Relaxed structures from a DFT study of an O vacancy in a stack of amorphous HfO2 between TaN(001) electrodes with 4.8 more O per nm²

They can include metastable forms and reference structures, such as a clean host or a free molecule. Learned potentials proposed many of the starting structures, and made any amorphous part.

A periodic cell (Hf57N65O125Ta65), relaxed in HSE06:
312
Lattice="11.2093 0 0 0 11.2093 0 -0.2153 0.2225 28.7962" pbc="T T T"
Ta 10.753 0.158 0.04
Ta 3.624 1.131 0.086
N 5.82 1.33 0.093
Ta 7.865 1.912 0.108
Ta 1.035 2.739 0.141
Ta 5.522 3.594 0.115
Ta 7.099 6.24 0.055
Ta 1.961 9.75 0.104
N 4.135 10.162 0.143
N 8.342 10.795 0.129
N 3.268 3.208 0.203
Ta 9.732 4.258 0.162
N 5.028 5.713 0.174
N 6.83 8.331 0.221
N 11.046 9.238 0.175
N 0.577 4.855 0.251
N 9.245 6.554 0.254
N 2.324 7.622 0.27
N 2.846 5.41 1.558
N 0.184 7.031 2.035
Ta 1.627 0.506 2.098
Ta 10.263 2.36 2.108
Ta 7.549 3.907 2.084
N 4.557 7.974 2.136
N 8.97 8.742 2.056
N 6.187 10.391 2.077
N 3.719 1.249 2.168
N 10.589 0.101 2.342
N 8.108 1.746 2.275
Ta 3.174 3.458 2.311
N 5.385 3.555 2.34
N 7.032 6.103 2.287
N 2.011 9.504 2.296
Ta 4.035 10.23 2.293
Ta 8.321 10.753 2.256
Ta 5.91 1.328 2.358
N 1.156 2.756 2.397
N 9.758 4.481 2.425
Ta 0.842 5 2.367
Ta 4.834 5.742 2.408
Ta 9.184 6.639 2.4
Ta 2.405 7.324 2.37
Ta 6.813 8.356 2.359
Ta 11.116 9.146 2.37
N 1.581 0.62 4.315
Ta 3.717 0.878 4.281
N 10.094 2.215 4.329
N 7.489 3.973 4.34
Ta 0.329 7.083 4.295
Ta 4.516 7.761 4.345
Ta 7.882 1.792 4.425
Ta 8.761 8.65 4.367
Ta 6.332 10.61 4.392
N 8.553 10.874 4.406
N 3.173 3.079 4.505
Ta 5.242 3.717 4.541
Ta 2.856 5.342 4.531
Ta 7.294 6.193 4.478
Ta 1.845 9.698 4.489
N 4.128 9.975 4.542
Ta 10.683 0.126 4.634
N 5.718 1.559 4.586
Ta 1.052 2.696 4.633
N 0.643 4.913 4.588
N 9.475 6.57 4.579
N 2.406 7.577 4.612
N 6.595 8.372 4.611
N 10.898 9.142 4.56
Ta 9.7 4.408 4.671
N 5.082 5.795 4.701
N 3.538 0.958 6.487
Ta 1.405 0.72 6.605
N 7.927 1.795 6.608
Ta 10.112 2.461 6.598
Ta 7.745 4.016 6.588
N 4.452 7.957 6.602
N 8.806 8.754 6.614
N 1.985 9.787 6.624
N 6.3 10.607 6.56
Ta 8.464 10.794 6.592
Ta 3.387 3.106 6.704
N 5.566 3.698 6.698
Ta 0.625 4.768 6.729
N 2.787 5.346 6.748
N 7.172 6.207 6.677
Ta 9.341 6.783 6.737
N 0.277 7.061 6.651
Ta 11.009 9.304 6.736
Ta 5.648 1.5 6.78
Ta 2.351 7.633 6.847
Ta 4.185 10.137 6.814
N 10.483 0.278 6.908
N 1.122 2.783 6.944
Ta 6.557 8.388 6.852
N 9.771 4.637 7.023
Ta 4.976 5.807 6.989
N 1.591 0.55 8.719
Ta 8.064 2.153 8.749
N 10.141 2.363 8.723
N 8.399 10.827 8.708
Ta 3.794 0.98 8.792
N 3.122 3.079 8.833
N 7.628 4.136 8.785
N 0.682 5.116 8.814
Ta 6.325 10.326 8.776
N 5.978 1.467 8.943
Ta 5.257 3.668 8.91
Ta 7.205 6.185 8.897
N 9.305 6.822 8.862
Ta 4.599 7.831 8.917
Ta 1.979 9.534 8.855
Ta 2.881 5.242 8.986
Ta 0.369 7.271 8.972
N 2.518 7.363 9.005
N 10.898 9.23 8.977
N 4.118 9.973 9.016
N 6.877 8.292 9.058
Ta 10.391 11.181 9.076
Ta 9.907 4.485 9.322
N 5.028 5.752 9.291
Ta 0.943 2.449 9.42
Ta 8.807 8.762 9.708
O -0.08 0.972 10.593
O 7.957 2.234 10.75
O 11.072 3.568 10.776
O 6.205 10.537 10.761
O 4.046 0.793 10.884
O 5.15 3.437 10.863
O 2.671 4.974 10.919
O 7.191 5.909 10.886
O 2.198 9.614 10.927
O 9.42 10.3 10.908
O 0.645 7.174 11.001
O 4.676 7.894 11.042
O 1.922 2.249 11.119
O 9.734 5.403 11.068
Hf 6.035 1.333 11.249
O 8.526 8.111 11.476
Hf 4.22 9.928 11.53
Hf 5.303 6.001 11.569
Hf 0.683 5.268 11.932
Hf 3.439 3.122 12.237
Hf 0.805 0.989 12.417
Hf 8.624 6.271 12.524
Hf 1.315 8.567 12.505
Hf 8.753 2.596 12.593
O 0.213 10.296 12.677
O 7.504 1.049 12.817
Hf 9.351 9.652 12.836
O 5.19 2.271 13.001
O 7.854 4.349 13.012
O 4.357 4.912 13.022
O 5.238 10.795 13.031
O 6.508 6.722 13.072
O 1.866 4.108 13.225
O 10.389 7.993 13.219
O 10.521 1.946 13.307
O 3.159 9.162 13.252
O 2.543 1.383 13.373
O 1.63 6.636 13.35
O 10.517 5.452 13.476
Hf 5.956 0.894 14.211
O 7.764 9.005 14.164
O 9.458 10.866 14.501
Hf 3.018 5.267 14.552
O 8.46 2.613 14.691
O 4.281 7.003 14.652
O 8.445 6.303 14.799
Hf 6.334 7.635 14.831
O 1.17 8.697 14.835
Hf -0.08 6.86 14.864
Hf 7.441 4.362 15.049
O 0.657 0.5 15.202
O 3.342 3.243 15.166
Hf 3.241 8.571 15.32
Hf 2.546 1.224 15.378
Hf 9.98 1.468 15.451
O 4.473 0.721 15.607
O 5.178 9.248 15.678
O 7.041 0.16 15.758
O 1.704 6.327 15.844
O 6.145 3.138 16.013
O 10.044 8.428 15.955
Hf 8.407 9.854 15.991
O 6.331 5.95 16.085
O 11.051 2.924 16.321
Hf 0.365 9.926 16.28
O 2.577 10.333 16.482
O 10.57 5.805 16.701
O 7.415 8.146 16.703
O 3.752 5.186 16.776
O 8.444 4.376 16.851
Hf 8.635 6.524 16.895
Hf 4.295 3.259 16.987
Hf 5.512 10.774 17.06
O 2.591 2.023 17.242
O 3.59 7.715 17.269
O 8.857 1.688 17.374
Hf 10.438 4.032 17.755
O 5.385 1.598 17.852
Hf 2.156 6.356 17.861
Hf 5.276 6.423 17.865
O 0.987 8.687 17.867
O 7.301 10.262 17.944
O 0.632 0.16 17.982
Hf 7.213 2.764 18.025
O 5.718 4.289 18.435
O 1.272 4.382 18.441
O 9.471 7.496 18.466
Hf 9.932 0.401 18.6
O 7.345 6.299 18.632
Hf 2.345 10.217 18.708
O 4.493 10.606 18.825
Hf 1.696 2.35 18.988
O 10.877 2.347 19.066
O 5.665 8.098 19.118
Hf 7.692 8.52 19.085
O 3.638 3.094 19.238
O 3.764 5.954 19.182
O 8.548 3.686 19.28
O 9.427 9.805 19.389
O 1.026 6.758 19.563
Hf 10.948 8.37 19.577
Hf 4.703 1.314 19.835
O 6.771 1.653 19.786
O 2.64 0.788 19.861
O 0.817 10.01 20.112
O 10.355 4.938 20.226
O 2.997 8.959 20.157
O 9.161 1.142 20.375
Hf 4.565 4.511 20.373
Hf 8.233 5.404 20.374
O 8.404 7.366 20.791
Hf 4.886 9.063 20.807
Hf 10.041 2.886 20.942
O 7.084 9.504 20.935
Hf 1.133 5.353 21.034
O 1.022 3.155 21.207
O 6.384 4.894 21.239
Hf 7.487 0.385 21.278
O 5.318 11.288 21.371
O 4.869 2.741 21.496
O 3.112 5.01 21.656
O 10.891 8.384 21.712
O 4.844 7.401 21.849
Hf 1.735 9.477 21.884
O 8.658 4.149 22.075
O 1.935 7.215 22.132
Hf 8.645 8.595 22.396
O 3.629 9.901 22.414
O 8.931 10.616 22.41
O 10.416 1.907 22.646
O 0.873 11.185 22.617
O 7.209 1.685 22.727
O 0.137 5.338 22.73
Hf 6.287 3.49 22.858
Hf 3.74 6.422 23.153
O 9.379 6.874 23.192
Hf 4.459 0.266 23.348
Hf 1.083 2.34 23.311
Hf 0.327 7.342 23.499
Hf 10.385 11.112 23.701
Hf 9.459 4.885 23.828
O 2.823 1.337 23.894
O 4.819 4.716 23.885
O 7.442 8.409 24.037
O 1.503 8.981 24.039
O 6.246 10.829 24.054
O 10.068 9.052 24.194
O 5.284 2.128 24.357
O 2.131 3.761 24.374
O 7.567 3.477 24.553
O 10.774 3.547 24.645
O 2.166 6.578 24.62
O 4.563 7.928 24.558
O 9.064 1.007 24.818
O 0.501 1.118 24.966
O 8.13 5.812 25.018
O 3.771 10.412 25.034
Hf 7.126 1.326 25.062
O 10.719 6.241 25.08
Hf 8.977 7.642 25.336
Hf 6.089 9.26 25.346
Hf 3.94 3.426 25.422
Hf 2.86 8.404 25.523
Hf 0.992 4.882 25.717
Hf 2.264 0.374 25.766
Hf 10.076 2.256 26.304
Hf 7.409 4.49 26.422
O 7.864 8.931 26.548
O 2.875 4.726 26.615
O 6.362 11.156 26.553
O 3.383 1.703 26.683
O 7.836 2.252 26.799
O 5.418 3.809 26.792
O 1.929 9.853 26.812
O 0.657 3.179 26.914
O 9.434 4.323 26.856
O 10.342 0.358 26.976
O 6.83 6.393 26.994
O 1.036 6.49 27.118
O 3.525 7.25 27.102
O 10.047 7.983 27.072
O 5.102 9.109 27.123
Ta 2.633 5.858 28.292
Ta 8.751 8.884 28.403
Ta 6.012 10.558 28.379
N 1.369 0.902 28.598
Ta -0.04 7.287 28.634
N 9.831 2.395 28.671
N 7.386 4.32 28.658
Ta 4.366 8.109 28.734

A periodic cell (Hf57N65O125Ta65), relaxed in HSE06:
312
Lattice="11.2093 0 0 0 11.2093 0 -0.2153 0.2225 28.7962" pbc="T T T"
Ta 10.748 0.16 0.04
Ta 3.618 1.129 0.089
N 5.818 1.333 0.098
Ta 7.867 1.916 0.113
Ta 1.031 2.741 0.14
Ta 5.516 3.601 0.121
Ta 7.096 6.238 0.055
Ta 1.959 9.752 0.104
N 4.132 10.163 0.146
N 8.336 10.797 0.13
N 3.264 3.206 0.207
Ta 9.733 4.258 0.16
N 0.574 4.856 0.248
N 5.021 5.715 0.177
N 6.823 8.331 0.224
N 11.044 9.243 0.176
N 9.24 6.551 0.251
N 2.321 7.625 0.271
N 2.839 5.412 1.56
N 0.179 7.033 2.029
Ta 1.625 0.501 2.102
Ta 10.26 2.357 2.106
Ta 7.535 3.907 2.087
N 4.553 7.974 2.14
N 8.968 8.742 2.053
N 6.182 10.393 2.075
N 3.717 1.246 2.172
N 10.587 0.097 2.342
N 8.106 1.747 2.278
Ta 3.169 3.459 2.311
N 5.376 3.554 2.344
N 7.028 6.107 2.289
N 2.005 9.502 2.305
Ta 4.031 10.227 2.297
Ta 8.314 10.751 2.256
Ta 5.91 1.327 2.361
N 1.151 2.753 2.399
N 9.747 4.476 2.422
Ta 0.834 5 2.366
Ta 4.828 5.743 2.412
Ta 9.181 6.638 2.4
Ta 2.399 7.327 2.37
Ta 6.81 8.362 2.36
Ta 11.112 9.143 2.368
N 1.576 0.616 4.324
Ta 3.713 0.876 4.286
N 10.098 2.221 4.33
N 7.486 3.976 4.345
Ta 0.335 7.066 4.287
Ta 7.884 1.794 4.429
Ta 4.51 7.762 4.35
Ta 8.758 8.642 4.368
Ta 6.331 10.611 4.392
N 8.549 10.87 4.408
N 3.172 3.078 4.506
Ta 5.237 3.719 4.541
Ta 2.856 5.344 4.536
Ta 7.295 6.196 4.479
N 10.903 9.129 4.543
Ta 1.848 9.699 4.503
N 4.129 9.973 4.548
Ta 10.675 0.123 4.636
N 5.717 1.56 4.587
Ta 1.055 2.688 4.64
N 0.643 4.9 4.586
N 9.478 6.569 4.574
N 2.405 7.577 4.62
N 6.59 8.371 4.609
Ta 9.695 4.412 4.675
N 5.082 5.797 4.702
N 3.538 0.956 6.493
Ta 1.403 0.713 6.616
N 7.929 1.795 6.608
Ta 10.113 2.462 6.599
Ta 7.742 4.013 6.592
N 0.265 7.062 6.644
N 4.447 7.957 6.601
N 8.807 8.748 6.612
N 1.987 9.781 6.644
N 6.314 10.607 6.562
Ta 8.484 10.8 6.596
Ta 3.384 3.104 6.707
N 5.562 3.698 6.698
Ta 0.621 4.763 6.723
N 2.784 5.343 6.75
N 7.171 6.204 6.678
Ta 9.344 6.77 6.735
Ta 10.999 9.316 6.703
Ta 5.651 1.499 6.779
Ta 4.197 10.135 6.812
N 10.489 0.282 6.921
Ta 2.335 7.621 6.86
Ta 6.56 8.387 6.852
N 1.122 2.778 6.952
N 9.768 4.633 7.031
Ta 4.978 5.814 6.99
N 1.591 0.546 8.73
Ta 8.068 2.151 8.748
N 10.143 2.36 8.725
N 8.406 10.83 8.709
Ta 3.8 0.98 8.795
N 3.127 3.081 8.835
N 7.627 4.136 8.787
N 0.684 5.115 8.811
Ta 6.325 10.326 8.776
N 5.983 1.469 8.944
Ta 5.259 3.666 8.908
Ta 7.203 6.186 8.897
N 9.302 6.82 8.86
Ta 4.603 7.834 8.92
N 10.914 9.231 8.949
Ta 1.993 9.531 8.867
Ta 2.881 5.252 8.986
Ta 0.38 7.262 8.963
N 2.53 7.37 9.028
N 4.122 9.975 9.021
N 6.88 8.292 9.061
Ta 10.398 11.18 9.097
Ta 9.906 4.489 9.323
N 5.03 5.752 9.293
Ta 0.946 2.451 9.42
Ta 8.813 8.759 9.697
O 11.124 0.982 10.605
O 7.967 2.242 10.751
O 11.075 3.572 10.774
O 6.213 10.543 10.761
O 4.055 0.795 10.889
O 5.157 3.433 10.862
O 2.67 4.973 10.918
O 7.197 5.91 10.887
O 2.2 9.619 10.931
O 9.45 10.294 10.898
O 0.648 7.177 11.002
O 4.684 7.899 11.046
O 1.924 2.249 11.119
O 9.74 5.409 11.067
Hf 6.048 1.339 11.242
O 8.533 8.118 11.471
Hf 4.229 9.931 11.533
Hf 5.312 6.005 11.57
Hf 0.691 5.27 11.93
Hf 3.451 3.116 12.232
Hf 0.813 0.992 12.423
Hf 8.632 6.276 12.523
Hf 1.319 8.563 12.506
Hf 8.765 2.598 12.595
O 0.22 10.298 12.682
O 7.525 1.04 12.812
Hf 9.36 9.655 12.838
O 5.204 2.256 12.997
O 7.866 4.35 13.016
O 4.366 4.909 13.016
O 5.255 10.769 13.04
O 6.519 6.725 13.074
O 1.874 4.103 13.221
O 10.39 7.993 13.221
O 10.534 1.955 13.315
O 1.637 6.635 13.348
O 3.16 9.163 13.254
O 2.562 1.374 13.359
O 10.523 5.451 13.476
Hf 5.979 0.877 14.204
O 7.775 9.01 14.167
Hf 3.024 5.262 14.545
O 9.48 10.863 14.514
O 8.472 2.612 14.694
O 4.287 7 14.65
O 8.46 6.303 14.804
Hf 6.342 7.639 14.832
O 1.173 8.689 14.839
Hf -0.08 6.856 14.869
O 3.366 3.238 15.148
Hf 7.454 4.362 15.052
O 0.672 0.516 15.199
Hf 3.248 8.567 15.321
Hf 2.571 1.215 15.36
Hf 9.996 1.48 15.462
O 4.493 0.713 15.598
O 5.18 9.241 15.684
O 7.054 0.154 15.76
O 1.7 6.305 15.84
O 6.161 3.136 16.015
O 10.051 8.428 15.956
Hf 8.423 9.853 16
O 6.338 5.952 16.085
Hf 0.376 9.937 16.267
O 11.047 2.922 16.366
O 2.579 10.336 16.472
O 10.575 5.811 16.721
O 7.42 8.148 16.701
O 3.756 5.178 16.77
O 8.449 4.376 16.857
Hf 8.636 6.526 16.899
Hf 4.311 3.255 16.978
Hf 5.521 10.772 17.06
O 2.615 2.023 17.214
O 3.571 7.707 17.266
O 8.854 1.667 17.387
O 5.393 1.591 17.849
Hf 10.432 4.05 17.796
Hf 2.159 6.319 17.854
Hf 5.277 6.421 17.866
O 0.963 8.739 17.87
O 7.299 10.257 17.948
O 0.672 0.237 17.998
Hf 7.219 2.756 18.026
O 5.717 4.285 18.433
O 1.281 4.368 18.452
O 9.466 7.502 18.473
Hf 9.95 0.406 18.617
O 7.341 6.298 18.633
Hf 2.343 10.222 18.709
O 4.491 10.603 18.823
Hf 1.685 2.307 18.938
O 10.87 2.356 19.089
O 5.659 8.097 19.115
Hf 7.687 8.521 19.09
O 3.631 3.078 19.224
O 3.766 5.946 19.177
O 8.545 3.687 19.282
O 9.424 9.809 19.395
O 1.028 6.761 19.543
Hf 10.948 8.377 19.572
Hf 4.701 1.311 19.831
O 6.767 1.658 19.791
O 2.642 0.787 19.865
O 0.806 10.029 20.111
O 10.355 4.939 20.202
O 2.986 8.963 20.158
O 9.157 1.143 20.382
Hf 4.554 4.493 20.364
Hf 8.22 5.403 20.377
O 8.39 7.362 20.797
Hf 4.879 9.067 20.805
O 7.079 9.505 20.933
Hf 10.037 2.888 20.957
Hf 1.128 5.352 21.026
O 1.001 3.162 21.24
O 6.372 4.884 21.236
Hf 7.482 0.388 21.281
O 5.314 11.285 21.37
O 4.855 2.733 21.498
O 3.107 5.011 21.648
O 10.887 8.389 21.707
O 4.838 7.408 21.849
Hf 1.726 9.486 21.884
O 8.661 4.16 22.073
O 1.929 7.215 22.126
Hf 8.638 8.599 22.397
O 3.621 9.906 22.412
O 8.922 10.618 22.413
O 0.869 11.194 22.62
O 7.2 1.689 22.728
O 10.402 1.9 22.659
O 0.124 5.35 22.718
Hf 6.27 3.49 22.862
Hf 3.731 6.424 23.146
O 9.373 6.881 23.194
Hf 4.452 0.269 23.347
Hf 1.078 2.342 23.308
Hf 0.322 7.345 23.494
Hf 10.377 11.12 23.703
Hf 9.454 4.893 23.831
O 2.817 1.338 23.897
O 4.808 4.717 23.885
O 7.436 8.414 24.037
O 1.5 8.983 24.034
O 6.239 10.833 24.056
O 10.064 9.056 24.192
O 5.275 2.131 24.359
O 2.126 3.763 24.376
O 7.557 3.484 24.552
O 10.769 3.552 24.643
O 2.162 6.58 24.617
O 4.557 7.93 24.558
O 9.055 1.008 24.822
O 0.493 1.118 24.972
O 8.126 5.818 25.023
O 3.767 10.413 25.033
Hf 7.118 1.33 25.066
O 10.716 6.245 25.077
Hf 8.974 7.65 25.337
Hf 6.082 9.262 25.345
Hf 3.932 3.428 25.427
Hf 2.855 8.405 25.521
Hf 0.987 4.885 25.717
Hf 2.258 0.376 25.765
Hf 10.072 2.257 26.304
Hf 7.403 4.492 26.423
O 7.857 8.931 26.549
O 2.87 4.729 26.618
O 6.356 11.161 26.555
O 3.377 1.703 26.686
O 7.829 2.257 26.8
O 5.413 3.812 26.794
O 1.925 9.855 26.813
O 0.653 3.18 26.913
O 9.431 4.326 26.855
O 10.334 0.358 26.978
O 6.817 6.393 26.996
O 1.032 6.494 27.117
O 3.522 7.252 27.101
O 10.044 7.988 27.072
O 5.098 9.112 27.125
Ta 2.627 5.862 28.294
Ta 8.748 8.882 28.406
Ta 6.008 10.561 28.38
N 1.362 0.903 28.604
Ta -0.045 7.289 28.634
N 9.829 2.398 28.667
N 7.384 4.321 28.659
Ta 4.361 8.109 28.732
